Relaxed structures: La2AgIn3

In La2AgIn3, every In atom was replaced by Zn, Ga or Cd. Each began in the structure of La2AgIn3, and the atoms and the lattice relaxed within its symmetry.

La2AgIn3 (P3m1), relaxed in SCAN+rVV10 (VASP):
{"group": "P3m1", "cell": {"a": 4.875, "c": 7.92}, "sites": [["Ag", "1b", "1/3", "2/3", 0.1978], ["In", "1b", "1/3", "2/3", 0.789], ["In", "1c", "2/3", "1/3", 0.2576], ["In", "1c", "2/3", "1/3", 0.683], ["La", "1a", 0, 0, 0.0026], ["La", "1a", 0, 0, 0.4699]]}

La2AgIn3 (P3m1), relaxed in HSE06 (our DFT code):
{"group": "P3m1", "cell": {"a": 4.928, "c": 7.94}, "sites": [["Ag", "1b", "1/3", "2/3", 0.1993], ["In", "1b", "1/3", "2/3", 0.787], ["In", "1c", "2/3", "1/3", 0.258], ["In", "1c", "2/3", "1/3", 0.6836], ["La", "1a", 0, 0, 0.0005], ["La", "1a", 0, 0, 0.4713]]}

La2AgIn3 (P3m1), relaxed in HISS+SOC (our DFT code):
{"group": "P3m1", "cell": {"a": 4.916, "c": 7.955}, "sites": [["Ag", "1b", "1/3", "2/3", 0.1998], ["In", "1b", "1/3", "2/3", 0.7859], ["In", "1c", "2/3", "1/3", 0.2589], ["In", "1c", "2/3", "1/3", 0.6837], ["La", "1a", 0, 0, 0.0002], ["La", "1a", 0, 0, 0.4713]]}

La2AgZn3 (P-6m2), unstable to distortion according to a learned potential, relaxed in r2SCAN (our DFT code):
{"group": "P-6m2", "cell": {"a": 4.649, "c": 7.457}, "sites": [["Ag", "1a", 0, 0, 0], ["La", "2i", "2/3", "1/3", 0.252], ["Zn", "1b", 0, 0, 0.5], ["Zn", "1c", "1/3", "2/3", 0], ["Zn", "1d", "1/3", "2/3", 0.5]]}

La2AgZn3 (P-6m2), unstable to distortion according to a learned potential, relaxed in HSE06 (our DFT code):
{"group": "P-6m2", "cell": {"a": 4.701, "c": 7.475}, "sites": [["Ag", "1a", 0, 0, 0], ["La", "2i", "2/3", "1/3", 0.2513], ["Zn", "1b", 0, 0, 0.5], ["Zn", "1c", "1/3", "2/3", 0], ["Zn", "1d", "1/3", "2/3", 0.5]]}

La2AgZn3 (P-6m2), unstable to distortion according to a learned potential, relaxed in HISS+SOC (our DFT code) (doubtful: it relaxed to a cell whose proportions differ from the given one's by over 8%):
{"group": "P-6m2", "cell": {"a": 4.634, "c": 7.825}, "sites": [["Ag", "1a", 0, 0, 0], ["La", "2i", "2/3", "1/3", 0.2577], ["Zn", "1b", 0, 0, 0.5], ["Zn", "1c", "1/3", "2/3", 0], ["Zn", "1d", "1/3", "2/3", 0.5]]}

La2AgGa3 (P3m1), relaxed in r2SCAN (our DFT code):
{"group": "P3m1", "cell": {"a": 4.592, "c": 7.898}, "sites": [["Ag", "1b", "1/3", "2/3", 0.2149], ["Ga", "1b", "1/3", "2/3", 0.7735], ["Ga", "1c", "2/3", "1/3", 0.2593], ["Ga", "1c", "2/3", "1/3", 0.6868], ["La", "1a", 0, 0, 0.4721], ["La", "1a", 0, 0, 0.9932]]}

La2AgGa3 (P3m1), relaxed in HSE06 (our DFT code):
{"group": "P3m1", "cell": {"a": 4.621, "c": 7.816}, "sites": [["Ag", "1b", "1/3", "2/3", 0.2133], ["Ga", "1b", "1/3", "2/3", 0.7745], ["Ga", "1c", "2/3", "1/3", 0.2602], ["Ga", "1c", "2/3", "1/3", 0.6858], ["La", "1a", 0, 0, 0.4732], ["La", "1a", 0, 0, 0.9927]]}

La2AgGa3 (P3m1), relaxed in HISS+SOC (our DFT code):
{"group": "P3m1", "cell": {"a": 4.606, "c": 7.834}, "sites": [["Ag", "1b", "1/3", "2/3", 0.214], ["Ga", "1b", "1/3", "2/3", 0.7734], ["Ga", "1c", "2/3", "1/3", 0.2605], ["Ga", "1c", "2/3", "1/3", 0.686], ["La", "1a", 0, 0, 0.4732], ["La", "1a", 0, 0, 0.9927]]}

La2AgCd3 (P-6m2), relaxed in r2SCAN (our DFT code):
{"group": "P-6m2", "cell": {"a": 5.034, "c": 7.127}, "sites": [["Ag", "1a", 0, 0, 0], ["Cd", "1b", 0, 0, 0.5], ["Cd", "1c", "1/3", "2/3", 0], ["Cd", "1d", "1/3", "2/3", 0.5], ["La", "2i", "2/3", "1/3", 0.2364]]}

La2AgCd3 (P-6m2), relaxed in SCAN+rVV10 (VASP):
{"group": "P-6m2", "cell": {"a": 4.967, "c": 7.16}, "sites": [["Ag", "1a", 0, 0, 0], ["Cd", "1b", 0, 0, 0.5], ["Cd", "1c", "1/3", "2/3", 0], ["Cd", "1d", "1/3", "2/3", 0.5], ["La", "2i", "2/3", "1/3", 0.2361]]}

La2AgCd3 (P-6m2), relaxed in HSE06 (our DFT code):
{"group": "P-6m2", "cell": {"a": 5.082, "c": 7.069}, "sites": [["Ag", "1a", 0, 0, 0], ["Cd", "1b", 0, 0, 0.5], ["Cd", "1c", "1/3", "2/3", 0], ["Cd", "1d", "1/3", "2/3", 0.5], ["La", "2i", "2/3", "1/3", 0.2365]]}

La2AgCd3 (P-6m2), relaxed in HISS+SOC (our DFT code):
{"group": "P-6m2", "cell": {"a": 5.072, "c": 7.128}, "sites": [["Ag", "1a", 0, 0, 0], ["Cd", "1b", 0, 0, 0.5], ["Cd", "1c", "1/3", "2/3", 0], ["Cd", "1d", "1/3", "2/3", 0.5], ["La", "2i", "2/3", "1/3", 0.2372]]}

La2AgCd3 (P-6m2), held on the lattice of La2AgIn3, relaxed in PBEsol (our DFT code):
{"group": "P-6m2", "cell": {"a": 4.877, "c": 7.758}, "sites": [["Ag", "1a", 0, 0, 0], ["Cd", "1b", 0, 0, 0.5], ["Cd", "1c", "1/3", "2/3", 0], ["Cd", "1d", "1/3", "2/3", 0.5], ["La", "2i", "2/3", "1/3", 0.2416]]}

La2AgCd3 (P-6m2), held on the lattice of La2AgIn3, relaxed in r2SCAN (our DFT code):
{"group": "P-6m2", "cell": {"a": 4.916, "c": 7.984}, "sites": [["Ag", "1a", 0, 0, 0], ["Cd", "1b", 0, 0, 0.5], ["Cd", "1c", "1/3", "2/3", 0], ["Cd", "1d", "1/3", "2/3", 0.5], ["La", "2i", "2/3", "1/3", 0.2431]]}

La2AgCd3 (P-6m2), held on the lattice of La2AgIn3, relaxed in HSE06 (our DFT code):
{"group": "P-6m2", "cell": {"a": 4.928, "c": 7.94}, "sites": [["Ag", "1a", 0, 0, 0], ["Cd", "1b", 0, 0, 0.5], ["Cd", "1c", "1/3", "2/3", 0], ["Cd", "1d", "1/3", "2/3", 0.5], ["La", "2i", "2/3", "1/3", 0.2451]]}

La2AgCd3 (P-6m2), held on the lattice of La2AgIn3, relaxed in HISS+SOC (our DFT code):
{"group": "P-6m2", "cell": {"a": 4.916, "c": 7.954}, "sites": [["Ag", "1a", 0, 0, 0], ["Cd", "1b", 0, 0, 0.5], ["Cd", "1c", "1/3", "2/3", 0], ["Cd", "1d", "1/3", "2/3", 0.5], ["La", "2i", "2/3", "1/3", 0.2467]]}
